Relaxed structures from a DFT study of the reaction NH2* + aniline → NHPh* + NH3 (surface group's replacement) on amorphous Si3N4 with 4.3 NH2 and 4.3 NH per nm²

They can include metastable forms, forms that only their symmetry keeps from distorting, and reference structures, such as a clean host or a free molecule. Many lattices were held, and may come from another functional. Learned potentials proposed many of the starting structures, and made any amorphous part.

A slab (6 C, 35 H, 47 N and 31 Si atoms), relaxed in r2SCAN+rVV10 with the first 39 atoms held:
119
Lattice="10.7284 0 0 0.5929 10.8538 0 0 0 27.5" pbc="T T F"
H 2.188 4.547 6
H 5.754 2.33 6.18
H 10.494 4.26 6.169
H 3.997 7.335 6.398
H 6.981 8.052 6.418
H 3.483 2.948 6.589
H 6.258 10.457 6.727
H 5.228 4.858 6.786
Si 1.007 4.578 6.898
H 1.956 8.568 7.009
H 10.335 1.802 7.178
N 3.734 6.919 7.282
Si 5.192 1.868 7.478
N 3.711 2.662 7.536
N 8.811 6.255 7.483
H 2.967 10.382 7.474
N 5.474 0.144 7.553
H 8.732 0.884 7.606
H 11.187 8.916 7.608
N 0.959 6.191 7.706
Si 7.428 7.49 7.714
N 8.138 0.096 7.828
Si 4.791 5.75 7.882
Si 2.231 7.385 7.867
N 10.335 8.554 8.019
N 1.193 3.546 8.276
Si 10.277 6.88 8.401
N 3.258 10.443 8.433
Si 10.619 2.415 8.501
N 6.178 6.616 8.522
Si 6.696 0.455 8.708
N 6.376 2.136 8.84
Si 2.89 3.427 8.774
Si 9.291 9.658 8.783
Si 8.696 4.95 8.914
N 7.897 8.588 8.904
N 9.094 3.269 8.985
N 3.942 4.813 9.137
N 2.371 7.853 9.543
Si 2.257 0.793 9.618
N 0.536 1.143 9.574
Si 3.485 9.261 9.63
Si 7.497 3.029 9.838
N 9.803 5.959 9.785
N 7.273 4.739 9.89
N 3.08 2.257 9.991
N 4.979 8.627 10.003
Si 6.638 8.912 10.039
Si 6.427 6.2 10.218
N 7.096 10.527 10.337
N 9.641 10.526 10.318
Si 3.919 5.1 10.821
N 3.416 10.556 10.812
Si 10.517 0.278 10.91
Si 1.964 7.066 11.099
N 7.042 7.588 11.097
N 5.013 6.284 11.25
N 2.292 5.346 11.263
Si 10.035 5.741 11.447
N 7.789 2.46 11.463
Si 8.415 10.338 11.504
Si 3.649 2.448 11.614
N 4.634 3.791 11.59
Si 4.703 7.945 11.618
N 0.952 9.691 11.626
N 10.531 4.113 11.828
N 11.108 7.054 11.752
N 3.032 7.993 12.14
N 4.732 1.269 12.236
N 10.466 1.356 12.296
Si 9.429 2.787 12.289
Si 4.369 10.706 12.267
Si 1.469 4.261 12.393
Si 10.629 8.568 12.414
N 8.953 8.867 12.379
Si 6.436 1.782 12.531
H 5.07 4.033 12.474
N 8.719 6.017 12.502
N 2.222 2.693 12.567
Si 7.913 7.505 12.555
N 5.262 9.282 12.59
Si 2.145 9.365 12.833
N 7.357 0.386 12.896
Si 1.269 1.413 13.245
H 8.62 5.339 13.253
N 2.934 10.831 13.323
H 5.702 9.096 13.488
H 7.644 10.607 13.63
N 6.195 2.847 13.847
N 9.002 3.244 13.912
N 0.869 8.776 13.88
N 1.62 4.975 13.951
N 7.026 7.619 14.028
H 6.871 3.536 14.141
H 1.296 5.926 14.061
H 6.446 6.836 14.305
H 5.328 2.852 14.359
H 9.855 3.453 14.426
H 8.861 0.393 14.489
H 8.512 2.54 14.456
H 1.015 8.036 14.556
H 1.347 4.399 14.738
N 0.821 1.899 14.838
H 7.524 7.97 14.84
H 10.539 10.119 15.004
H 10.78 1.386 15.268
N 9.807 10.764 15.314
H 1.606 1.879 15.48
H 6.725 0.797 15.629
C 8.793 10.126 16.018
C 7.51 10.693 16.108
H 10.02 8.468 16.631
C 9.029 8.911 16.68
C 6.497 10.046 16.803
H 5.51 10.497 16.843
C 8.011 8.279 17.383
C 6.734 8.832 17.444
H 8.218 7.337 17.884
H 5.941 8.331 17.986

A slab (6 C, 32 H, 46 N and 31 Si atoms), relaxed in r2SCAN+rVV10 with the first 39 atoms held:
115
Lattice="10.7284 0 0 0.5929 10.8538 0 0 0 27.5" pbc="T T F"
H 2.188 4.547 6
H 5.754 2.33 6.18
H 10.494 4.261 6.169
H 3.997 7.335 6.398
H 6.981 8.052 6.417
H 3.483 2.948 6.589
H 6.258 10.457 6.727
H 5.228 4.859 6.786
Si 1.007 4.577 6.898
H 1.956 8.568 7.009
H 10.335 1.802 7.178
N 3.734 6.919 7.282
Si 5.192 1.868 7.478
N 3.711 2.662 7.536
N 8.811 6.255 7.483
H 2.967 10.382 7.474
N 5.474 0.144 7.553
H 8.732 0.884 7.605
H 11.187 8.916 7.608
N 0.959 6.191 7.706
Si 7.428 7.49 7.714
N 8.138 0.096 7.828
Si 4.791 5.75 7.882
Si 2.231 7.385 7.867
N 10.335 8.554 8.019
N 1.193 3.546 8.275
Si 10.277 6.88 8.401
N 3.258 10.443 8.433
Si 10.619 2.415 8.501
N 6.178 6.616 8.522
Si 6.697 0.455 8.707
N 6.376 2.136 8.839
Si 2.889 3.427 8.774
Si 9.291 9.658 8.783
Si 8.696 4.95 8.914
N 7.897 8.588 8.904
N 9.094 3.269 8.985
N 3.942 4.813 9.137
N 2.371 7.853 9.543
Si 2.259 0.793 9.615
N 0.538 1.137 9.557
Si 3.488 9.26 9.629
Si 7.496 3.029 9.838
N 9.8 5.959 9.783
N 7.278 4.743 9.9
N 3.066 2.263 10.001
N 4.983 8.624 9.998
Si 6.642 8.918 10.043
Si 6.427 6.203 10.216
N 7.105 10.532 10.344
N 9.648 10.522 10.316
Si 3.932 5.094 10.824
N 3.431 10.559 10.804
Si 10.531 0.269 10.898
Si 1.97 7.072 11.108
N 7.042 7.59 11.102
N 2.317 5.344 11.31
N 5.018 6.285 11.252
Si 10.035 5.758 11.444
N 7.789 2.456 11.457
Si 8.43 10.335 11.512
Si 3.663 2.453 11.615
N 4.664 3.78 11.561
Si 4.702 7.947 11.615
N 0.969 9.688 11.612
N 11.107 7.067 11.725
N 10.512 4.118 11.823
N 3.038 8.001 12.14
N 4.741 1.27 12.239
N 10.505 1.363 12.264
Si 9.433 2.76 12.28
Si 4.377 10.706 12.26
H 5.179 3.983 12.415
Si 1.431 4.258 12.38
Si 10.646 8.576 12.421
N 8.966 8.863 12.375
Si 6.451 1.768 12.538
N 8.761 6.048 12.549
N 2.246 2.732 12.599
Si 7.917 7.518 12.554
N 5.268 9.282 12.583
Si 2.144 9.371 12.843
N 7.386 0.386 12.9
Si 1.289 1.418 13.24
H 8.522 5.295 13.188
N 2.944 10.839 13.31
H 5.767 9.137 13.456
H 7.851 10.662 13.721
N 6.191 2.893 13.805
N 9.014 3.163 13.921
H 3.862 4.544 13.876
N 0.87 8.792 13.875
N 1.233 4.992 13.954
N 7.007 7.64 14.026
H 6.95 3.439 14.187
H 0.296 5.312 14.161
H 6.228 7.003 14.162
H 8.54 2.385 14.376
H 5.422 2.751 14.443
H 9.893 3.248 14.437
H 1.023 8.071 14.569
C 3.53 5.107 14.739
N 0.799 1.862 14.831
C 2.164 5.398 14.888
H 7.57 7.636 14.869
H 0.288 1.139 15.326
H 1.561 2.181 15.419
H 5.499 5.266 15.556
C 4.451 5.527 15.689
C 1.768 6.113 16.031
H 0.71 6.325 16.18
C 4.052 6.255 16.806
C 2.699 6.54 16.967
H 4.777 6.582 17.543
H 2.361 7.097 17.836

A slab (6 C, 32 H, 46 N and 31 Si atoms), relaxed in r2SCAN+rVV10 with the first 39 atoms held:
115
Lattice="10.7284 0 0 0.5929 10.8538 0 0 0 27.5" pbc="T T F"
H 2.188 4.547 6
H 5.754 2.33 6.18
H 10.494 4.261 6.169
H 3.997 7.335 6.398
H 6.981 8.052 6.417
H 3.483 2.948 6.589
H 6.258 10.457 6.727
H 5.228 4.859 6.786
Si 1.007 4.577 6.898
H 1.956 8.568 7.009
H 10.335 1.802 7.178
N 3.734 6.919 7.282
Si 5.192 1.868 7.478
N 3.711 2.662 7.536
N 8.811 6.255 7.483
H 2.967 10.382 7.474
N 5.474 0.144 7.553
H 8.732 0.884 7.605
H 11.187 8.916 7.608
N 0.959 6.191 7.706
Si 7.428 7.49 7.714
N 8.138 0.096 7.828
Si 4.791 5.75 7.882
Si 2.231 7.385 7.867
N 10.335 8.554 8.019
N 1.193 3.546 8.275
Si 10.277 6.88 8.401
N 3.258 10.443 8.433
Si 10.619 2.415 8.501
N 6.178 6.616 8.522
Si 6.697 0.455 8.707
N 6.376 2.136 8.839
Si 2.889 3.427 8.774
Si 9.291 9.658 8.783
Si 8.696 4.95 8.914
N 7.897 8.588 8.904
N 9.094 3.269 8.985
N 3.942 4.813 9.137
N 2.371 7.853 9.543
Si 2.261 0.794 9.618
N 0.538 1.14 9.567
Si 3.486 9.26 9.63
Si 7.498 3.029 9.843
N 9.805 5.96 9.777
N 7.283 4.747 9.911
N 3.07 2.265 10.002
N 4.981 8.62 9.992
Si 6.637 8.921 10.038
Si 6.422 6.206 10.21
N 7.107 10.531 10.343
N 9.651 10.513 10.317
Si 3.934 5.087 10.828
N 3.433 10.559 10.805
Si 10.53 0.266 10.906
Si 1.97 7.064 11.109
N 7.031 7.593 11.103
N 2.317 5.336 11.308
N 5.019 6.28 11.251
Si 10.041 5.746 11.432
N 7.792 2.472 11.467
Si 8.431 10.316 11.51
Si 3.667 2.448 11.619
N 4.666 3.779 11.581
Si 4.706 7.944 11.613
N 0.975 9.683 11.612
N 11.107 7.053 11.739
N 10.513 4.103 11.778
N 3.041 7.993 12.136
N 4.748 1.267 12.233
N 10.501 1.348 12.288
Si 9.44 2.746 12.301
Si 4.384 10.705 12.26
H 5.177 3.992 12.435
Si 1.42 4.242 12.366
Si 10.66 8.57 12.425
N 8.982 8.846 12.376
Si 7.921 7.523 12.544
Si 6.465 1.756 12.559
N 2.239 2.72 12.595
N 8.768 6.036 12.555
N 5.263 9.277 12.582
H 8.161 5.251 12.768
Si 2.154 9.363 12.841
N 7.373 0.352 12.883
Si 1.299 1.403 13.254
N 2.951 10.828 13.311
H 5.811 9.15 13.428
H 8.015 10.729 13.77
N 6.22 2.854 13.858
H 3.846 4.482 13.89
N 1.221 4.956 13.949
N 0.883 8.786 13.877
N 9.045 3.068 13.96
N 7.003 7.634 14.01
H 11.014 5.288 14.149
H 6.206 7.017 14.138
H 9.043 4.061 14.173
H 7.085 3.035 14.365
H 5.442 2.646 14.471
H 9.77 2.646 14.552
H 1.039 8.062 14.567
C 3.518 5.069 14.738
N 0.819 1.793 14.867
C 2.154 5.374 14.877
H 7.562 7.606 14.855
H 0.586 0.977 15.423
H 1.49 2.356 15.377
H 5.486 5.222 15.548
C 4.442 5.498 15.68
C 1.761 6.112 16.007
H 0.705 6.335 16.152
C 4.046 6.251 16.783
C 2.695 6.549 16.936
H 4.773 6.587 17.514
H 2.361 7.124 17.795

A slab (6 C, 32 H, 46 N and 31 Si atoms), relaxed in r2SCAN+rVV10 with the first 39 atoms held:
115
Lattice="10.7284 0 0 0.5929 10.8538 0 0 0 27.5" pbc="T T F"
H 2.188 4.547 6
H 5.754 2.33 6.18
H 10.494 4.261 6.169
H 3.997 7.335 6.398
H 6.981 8.052 6.417
H 3.483 2.948 6.589
H 6.258 10.457 6.727
H 5.228 4.859 6.786
Si 1.007 4.577 6.898
H 1.956 8.568 7.009
H 10.335 1.802 7.178
N 3.734 6.919 7.282
Si 5.192 1.868 7.478
N 3.711 2.662 7.536
N 8.811 6.255 7.483
H 2.967 10.382 7.474
N 5.474 0.144 7.553
H 8.732 0.884 7.605
H 11.187 8.916 7.608
N 0.959 6.191 7.706
Si 7.428 7.49 7.714
N 8.138 0.096 7.828
Si 4.791 5.75 7.882
Si 2.231 7.385 7.867
N 10.335 8.554 8.019
N 1.193 3.546 8.275
Si 10.277 6.88 8.401
N 3.258 10.443 8.433
Si 10.619 2.415 8.501
N 6.178 6.616 8.522
Si 6.697 0.455 8.707
N 6.376 2.136 8.839
Si 2.889 3.427 8.774
Si 9.291 9.658 8.783
Si 8.696 4.95 8.914
N 7.897 8.588 8.904
N 9.094 3.269 8.985
N 3.942 4.813 9.137
N 2.371 7.853 9.543
Si 2.262 0.795 9.617
N 0.539 1.135 9.553
Si 3.486 9.261 9.628
Si 7.495 3.03 9.84
N 9.803 5.961 9.787
N 7.273 4.742 9.891
N 3.068 2.266 10.007
N 4.98 8.623 9.994
Si 6.637 8.917 10.038
Si 6.423 6.2 10.216
N 7.097 10.532 10.342
N 9.638 10.523 10.312
Si 3.915 5.097 10.822
N 3.43 10.558 10.807
Si 10.516 0.276 10.887
Si 1.963 7.067 11.097
N 7.032 7.591 11.1
N 5.01 6.282 11.246
N 2.29 5.34 11.266
Si 10.036 5.757 11.45
N 7.788 2.469 11.462
Si 8.418 10.343 11.509
Si 3.641 2.447 11.637
N 4.615 3.796 11.616
Si 4.701 7.943 11.611
N 0.963 9.692 11.601
N 11.11 7.064 11.758
N 10.533 4.136 11.854
N 3.031 7.999 12.131
N 4.739 1.272 12.244
N 10.47 1.372 12.244
Si 9.427 2.784 12.284
Si 4.385 10.704 12.26
Si 1.458 4.247 12.396
Si 10.632 8.59 12.415
N 8.955 8.867 12.368
H 5.067 4.039 12.491
N 8.728 6.033 12.514
Si 7.914 7.514 12.546
Si 6.447 1.784 12.553
N 2.207 2.691 12.607
N 5.261 9.273 12.586
Si 2.144 9.375 12.827
N 7.38 0.394 12.895
Si 1.243 1.369 13.234
H 8.59 5.329 13.233
N 2.953 10.83 13.311
H 5.789 9.118 13.441
H 7.862 10.683 13.726
N 6.214 2.85 13.86
N 9.025 3.244 13.908
H 1.141 5.978 13.854
N 0.855 8.827 13.864
N 1.503 5.033 13.97
N 7.027 7.644 14.033
H 6.883 3.555 14.131
H 6.341 6.923 14.236
H 5.342 2.897 14.364
H 9.859 3.53 14.418
H 8.533 2.555 14.466
H 2.931 7.187 14.602
H 0.927 8.206 14.657
N 0.677 1.618 14.838
C 2.633 5.069 14.809
H 7.617 7.756 14.85
H 10.462 1.284 14.986
C 3.274 6.284 15.096
H 2.621 2.974 15.249
C 3.127 3.911 15.428
H 1.271 1.229 15.559
C 4.355 6.342 15.967
H 4.815 7.305 16.175
C 4.213 3.975 16.293
C 4.843 5.186 16.569
H 4.562 3.064 16.77
H 5.682 5.229 17.254

A slab (6 C, 32 H, 46 N and 31 Si atoms), relaxed in r2SCAN+rVV10 with the first 39 atoms held:
115
Lattice="10.7284 0 0 0.5929 10.8538 0 0 0 27.5" pbc="T T F"
H 2.188 4.547 6
H 5.754 2.33 6.18
H 10.494 4.26 6.169
H 3.997 7.335 6.398
H 6.981 8.052 6.418
H 3.483 2.948 6.589
H 6.258 10.457 6.727
H 5.228 4.858 6.786
Si 1.007 4.578 6.898
H 1.956 8.568 7.009
H 10.335 1.802 7.178
N 3.734 6.919 7.282
Si 5.192 1.868 7.478
N 3.711 2.662 7.536
N 8.811 6.255 7.483
H 2.967 10.382 7.474
N 5.474 0.144 7.553
H 8.732 0.884 7.606
H 11.187 8.916 7.608
N 0.959 6.191 7.706
Si 7.428 7.49 7.714
N 8.138 0.096 7.828
Si 4.791 5.75 7.882
Si 2.231 7.385 7.867
N 10.335 8.554 8.019
N 1.193 3.546 8.276
Si 10.277 6.88 8.401
N 3.258 10.443 8.433
Si 10.619 2.415 8.501
N 6.178 6.616 8.522
Si 6.696 0.455 8.708
N 6.376 2.136 8.84
Si 2.89 3.427 8.774
Si 9.291 9.658 8.783
Si 8.696 4.95 8.914
N 7.897 8.588 8.904
N 9.094 3.269 8.985
N 3.942 4.813 9.137
N 2.371 7.853 9.543
Si 2.26 0.793 9.615
N 0.539 1.136 9.557
Si 3.489 9.26 9.628
Si 7.496 3.03 9.838
N 9.801 5.958 9.782
N 7.277 4.742 9.898
N 3.067 2.263 10.001
N 4.984 8.623 9.998
Si 6.642 8.917 10.044
Si 6.428 6.204 10.216
N 7.105 10.531 10.345
N 9.648 10.521 10.316
Si 3.933 5.095 10.824
N 3.432 10.559 10.803
Si 10.53 0.269 10.898
Si 1.969 7.072 11.108
N 7.046 7.588 11.101
N 2.317 5.344 11.31
N 5.018 6.285 11.252
Si 10.035 5.757 11.442
N 7.79 2.458 11.458
Si 8.43 10.335 11.512
Si 3.663 2.453 11.616
N 4.664 3.781 11.562
Si 4.7 7.947 11.616
N 0.969 9.689 11.612
N 11.106 7.067 11.726
N 10.512 4.118 11.822
N 3.037 8.001 12.141
N 4.742 1.27 12.239
N 10.504 1.363 12.264
Si 9.432 2.761 12.28
Si 4.378 10.706 12.26
H 5.178 3.987 12.415
Si 1.43 4.257 12.379
Si 10.647 8.576 12.421
N 8.967 8.863 12.377
Si 6.451 1.768 12.538
N 8.755 6.042 12.543
N 2.245 2.732 12.6
Si 7.92 7.517 12.553
N 5.267 9.282 12.582
Si 2.144 9.371 12.843
N 7.386 0.386 12.9
Si 1.288 1.417 13.24
H 8.53 5.296 13.194
N 2.945 10.839 13.309
H 5.767 9.13 13.454
H 7.855 10.665 13.722
N 6.191 2.889 13.808
N 9.015 3.167 13.921
H 3.855 4.526 13.891
N 0.87 8.793 13.875
N 1.23 4.992 13.953
N 7.019 7.649 14.029
H 6.947 3.439 14.191
H 0.294 5.32 14.154
H 6.276 6.98 14.208
H 8.544 2.391 14.38
H 5.42 2.746 14.444
H 9.895 3.259 14.435
H 1.024 8.071 14.569
C 3.524 5.1 14.748
N 0.794 1.855 14.832
C 2.159 5.4 14.887
H 7.588 7.73 14.864
H 0.264 1.135 15.311
H 1.559 2.146 15.431
H 5.489 5.254 15.574
C 4.442 5.524 15.698
C 1.76 6.127 16.022
H 0.703 6.346 16.164
C 4.041 6.265 16.806
C 2.688 6.557 16.959
H 4.764 6.595 17.543
H 2.349 7.125 17.82

A slab (6 C, 32 H, 46 N and 31 Si atoms), relaxed in r2SCAN+rVV10 with the first 39 atoms held:
115
Lattice="10.7284 0 0 0.5929 10.8538 0 0 0 27.5" pbc="T T F"
H 2.188 4.547 6
H 5.754 2.33 6.18
H 10.494 4.261 6.169
H 3.997 7.335 6.398
H 6.981 8.052 6.417
H 3.483 2.948 6.589
H 6.258 10.457 6.727
H 5.228 4.859 6.786
Si 1.007 4.577 6.898
H 1.956 8.568 7.009
H 10.335 1.802 7.178
N 3.734 6.919 7.282
Si 5.192 1.868 7.478
N 3.711 2.662 7.536
N 8.811 6.255 7.483
H 2.967 10.382 7.474
N 5.474 0.144 7.553
H 8.732 0.884 7.605
H 11.187 8.916 7.608
N 0.959 6.191 7.706
Si 7.428 7.49 7.714
N 8.138 0.096 7.828
Si 4.791 5.75 7.882
Si 2.231 7.385 7.867
N 10.335 8.554 8.019
N 1.193 3.546 8.275
Si 10.277 6.88 8.401
N 3.258 10.443 8.433
Si 10.619 2.415 8.501
N 6.178 6.616 8.522
Si 6.697 0.455 8.707
N 6.376 2.136 8.839
Si 2.889 3.427 8.774
Si 9.291 9.658 8.783
Si 8.696 4.95 8.914
N 7.897 8.588 8.904
N 9.094 3.269 8.985
N 3.942 4.813 9.137
N 2.371 7.853 9.543
Si 2.261 0.794 9.617
N 0.538 1.139 9.567
Si 3.487 9.259 9.627
Si 7.497 3.029 9.838
N 9.798 5.968 9.783
N 7.274 4.74 9.891
N 3.076 2.261 9.999
N 4.98 8.622 9.995
Si 6.639 8.916 10.039
Si 6.425 6.199 10.215
N 7.101 10.531 10.345
N 9.644 10.52 10.317
Si 3.918 5.096 10.823
N 3.433 10.557 10.804
Si 10.523 0.265 10.901
Si 1.965 7.064 11.104
N 7.037 7.588 11.097
N 5.013 6.281 11.25
N 2.295 5.34 11.276
Si 10.036 5.745 11.44
N 7.792 2.46 11.46
Si 8.423 10.336 11.512
Si 3.654 2.448 11.623
N 4.635 3.791 11.595
Si 4.701 7.943 11.612
N 0.967 9.68 11.611
N 10.525 4.11 11.789
N 11.111 7.05 11.76
N 3.036 7.99 12.144
N 4.741 1.271 12.249
N 10.478 1.354 12.28
Si 9.438 2.781 12.273
Si 4.384 10.702 12.257
Si 1.442 4.249 12.391
Si 10.638 8.573 12.425
N 8.96 8.861 12.374
Si 6.454 1.775 12.547
H 5.098 4.021 12.469
N 8.726 6.021 12.503
Si 7.921 7.506 12.541
N 2.223 2.696 12.586
N 5.268 9.276 12.581
Si 2.145 9.363 12.842
N 7.388 0.39 12.899
Si 1.275 1.382 13.222
H 8.586 5.319 13.223
N 2.95 10.827 13.305
H 5.766 9.115 13.452
H 7.865 10.677 13.728
N 6.213 2.865 13.841
N 9.041 3.276 13.894
N 0.86 8.81 13.874
N 1.361 4.89 13.991
N 7.036 7.633 14.031
H 6.923 3.511 14.15
H 1.256 5.893 14.081
H 9.854 3.691 14.348
H 6.394 6.879 14.252
H 5.381 2.834 14.408
H 8.621 2.583 14.503
H 2.031 4.54 14.665
H 0.947 8.177 14.655
N 0.784 1.717 14.84
H 7.619 7.804 14.842
H 3.456 1.752 14.944
H 10.531 1.633 15.05
C 2.968 2.129 15.837
C 1.564 2.121 15.909
H 4.809 2.548 16.846
C 3.724 2.569 16.917
C 0.962 2.557 17.099
H 10.605 2.553 17.174
C 3.118 3.008 18.089
C 1.728 2.992 18.17
H 3.715 3.347 18.928
H 1.232 3.321 19.078
